Relaxed point defects in Ti2ZnN (P63/mmc)

Each is one defect in a periodic cell, named by the atoms that it adds and removes. Nearby atoms may have rearranged, and its site needn't be the most stable one. Unless it was free, the lattice is the bulk crystal's, which may come from another functional.

One N vacancy (N23Ti48Zn24), relaxed in r2SCAN:
95
Lattice="-9.0147 -5.2047 0 9.0147 -5.2047 0 0 0 13.3026" pbc="T T T"
N -1.507 -7.799 0
N 1.507 -7.799 0
N -6.001 -5.205 0
N -3.005 -5.205 0
N 0 -5.205 0
N 3.005 -5.205 0
N 6.001 -5.205 0
N -4.507 -2.602 0
N -1.507 -2.61 0
N 1.507 -2.61 0
N 4.507 -2.602 0
Ti 0 -8.638 1.146
Ti -4.511 -6.074 1.122
Ti -1.499 -6.074 1.122
Ti 1.499 -6.074 1.122
Ti 4.511 -6.074 1.122
Ti -6.035 -3.484 1.115
Ti -3.005 -3.466 1.122
Ti 3.005 -3.466 1.122
Ti 6.035 -3.484 1.115
Ti 0 -3.441 1.115
Ti -1.534 -0.886 1.146
Ti 1.534 -0.886 1.146
Zn -3 -6.939 3.32
Zn 0 -6.926 3.325
Zn 3 -6.939 3.32
Zn -7.512 -4.337 3.333
Zn -4.51 -4.342 3.32
Zn -1.506 -4.333 3.32
Zn 1.506 -4.333 3.32
Zn 4.51 -4.342 3.32
Zn 7.512 -4.337 3.333
Zn -3.017 -1.742 3.325
Zn 0 -1.735 3.333
Zn 3.017 -1.742 3.325
Ti 0 -8.674 5.53
Ti -4.506 -6.072 5.525
Ti -1.503 -6.071 5.525
Ti 1.503 -6.071 5.525
Ti 4.506 -6.072 5.525
Ti -6.011 -3.47 5.528
Ti -3.005 -3.471 5.525
Ti 0 -3.468 5.528
Ti 3.005 -3.471 5.525
Ti 6.011 -3.47 5.528
Ti -1.503 -0.868 5.53
Ti 1.503 -0.868 5.53
N -1.503 -7.805 6.651
N 1.503 -7.805 6.651
N -6.008 -5.205 6.651
N -3.005 -5.205 6.651
N 0 -5.205 6.651
N 3.005 -5.205 6.651
N 6.008 -5.205 6.651
N -4.507 -2.602 6.651
N -1.503 -2.604 6.651
N 1.503 -2.604 6.651
N 4.507 -2.602 6.651
N 0 0 6.651
Ti -3.005 -6.939 7.778
Ti 0 -6.941 7.775
Ti 3.005 -6.939 7.778
Ti -7.512 -4.337 7.773
Ti -4.506 -4.337 7.778
Ti -1.503 -4.338 7.778
Ti 1.503 -4.338 7.778
Ti 4.506 -4.337 7.778
Ti 7.512 -4.337 7.773
Ti -3.004 -1.734 7.775
Ti 0 -1.735 7.773
Ti 3.004 -1.734 7.775
Zn 0 -8.674 9.97
Zn -4.51 -6.067 9.983
Zn -1.506 -6.076 9.983
Zn 1.506 -6.076 9.983
Zn 4.51 -6.067 9.983
Zn -5.998 -3.463 9.977
Zn -3 -3.47 9.983
Zn 0 -3.483 9.977
Zn 3 -3.47 9.983
Zn 5.998 -3.463 9.977
Zn -1.503 -0.868 9.97
Zn 1.503 -0.868 9.97
Ti 0 -6.969 12.187
Ti -3.005 -6.943 12.181
Ti 3.005 -6.943 12.181
Ti -7.481 -4.319 12.157
Ti -4.511 -4.335 12.181
Ti -1.499 -4.335 12.181
Ti 1.499 -4.335 12.181
Ti 4.511 -4.335 12.181
Ti 7.481 -4.319 12.157
Ti 0 -1.771 12.157
Ti -2.98 -1.72 12.187
Ti 2.98 -1.72 12.187
